Relaxed surfaces of ScS2Cu (P3m1)

Miller indices refer to the conventional cell with roughly a = 3.7 Å, c = 6.0 Å. A slab's termination, or an adsorbate's site, needn't be the most stable one. Unless it was free, the lattice is the bulk crystal's, which may come from another functional.

A (11-20) slab (7 Cu, 14 S and 7 Sc atoms), relaxed in r2SCAN+rVV10:
28
Lattice="5.9742 0 0 0 6.4445 0 0 0 26.0621" pbc="T T F"
S 1.311 1.261 7.308
S 4.581 5.304 7.362
Sc 0.006 3.276 7.745
Cu 3.327 0.61 7.951
Sc 0.058 0.066 9.142
Cu 3.654 4.37 9.22
S 4.406 2.148 9.295
S 1.411 4.353 9.386
S 1.345 1.095 11.154
Cu 3.593 1.07 11.185
Sc 0.009 3.24 11.231
S 4.468 5.386 11.159
Sc 0.016 0.016 13.031
S 4.422 2.165 13.031
S 1.384 4.319 13.031
Cu 3.636 4.339 13.031
Sc 0.009 3.24 14.831
S 1.345 1.095 14.908
Cu 3.593 1.07 14.877
S 4.468 5.386 14.903
S 1.411 4.353 16.676
S 4.406 2.148 16.768
Cu 3.654 4.37 16.843
Sc 0.058 0.066 16.92
Cu 3.327 0.61 18.111
Sc 0.006 3.276 18.317
S 4.581 5.304 18.7
S 1.311 1.261 18.755

A (01-12) slab (7 Cu, 14 S and 7 Sc atoms), relaxed in r2SCAN+rVV10 with the first 12 atoms held:
28
Lattice="3.7207 0 0 0 8.7876 0 0 0 28.7072" pbc="T T F"
S 1.86 6.434 11.831
Sc 0 4.731 12.089
Cu 0 1.54 12.371
S 1.86 2.89 12.495
S 0 0.01 14.022
Sc 1.86 7.094 14.28
Cu 1.86 3.903 14.562
S 0 5.253 14.685
S 1.86 2.373 16.212
Sc 0 0.669 16.47
Cu 0 6.266 16.753
S 1.86 7.616 16.876
S 1.86 1.722 7.438
Sc 0 0.099 7.89
S 1.86 7.039 7.89
Cu 0 6.028 8.587
S 0 4.094 9.631
Sc 1.86 2.396 9.838
Cu 1.86 7.825 10.061
S 0 0.514 10.335
S 0 4.703 18.338
Sc 1.86 2.991 18.657
Cu 1.86 8.527 19.018
S 0 1.15 19.096
Sc 0 5.52 20.668
Cu 0 2.53 20.848
S 1.86 7.117 20.77
S 1.86 3.649 21.323

A (01-12) slab (10 Cu, 20 S and 10 Sc atoms), relaxed in r2SCAN+rVV10 with the first 12 atoms held:
40
Lattice="3.7207 0 0 0 8.7876 0 0 0 35.279" pbc="T T F"
Cu 1.86 3.903 14.562
S 0 5.253 14.685
S 1.86 2.373 16.212
Sc 0 0.669 16.47
Cu 0 6.266 16.753
S 1.86 7.616 16.876
S 0 4.736 18.403
Sc 1.86 3.032 18.661
Cu 1.86 8.629 18.943
S 0 1.192 19.067
S 1.86 7.099 20.594
Sc 0 5.395 20.852
S 1.86 1.724 7.438
Sc 0 0.099 7.894
S 1.86 7.043 7.896
Cu 0 6.032 8.588
S 0 4.098 9.63
Sc 1.86 2.399 9.832
Cu 1.86 7.836 10.07
S 0 0.522 10.342
S 1.86 6.441 11.833
Sc 0 4.723 12.09
Cu 0 1.557 12.394
S 1.86 2.894 12.483
S 0 0.011 14.027
Sc 1.86 7.095 14.278
Cu 0 2.196 21.138
S 1.86 3.551 21.247
S 0 0.655 22.781
Sc 1.86 7.74 23.051
Cu 1.86 4.59 23.285
S 0 5.922 23.468
S 1.86 3.02 24.89
Sc 0 1.306 25.215
Cu 0 6.844 25.601
S 1.86 8.252 25.669
Sc 1.86 3.833 27.226
S 0 5.432 27.348
Cu 1.86 0.85 27.412
S 0 1.968 27.882
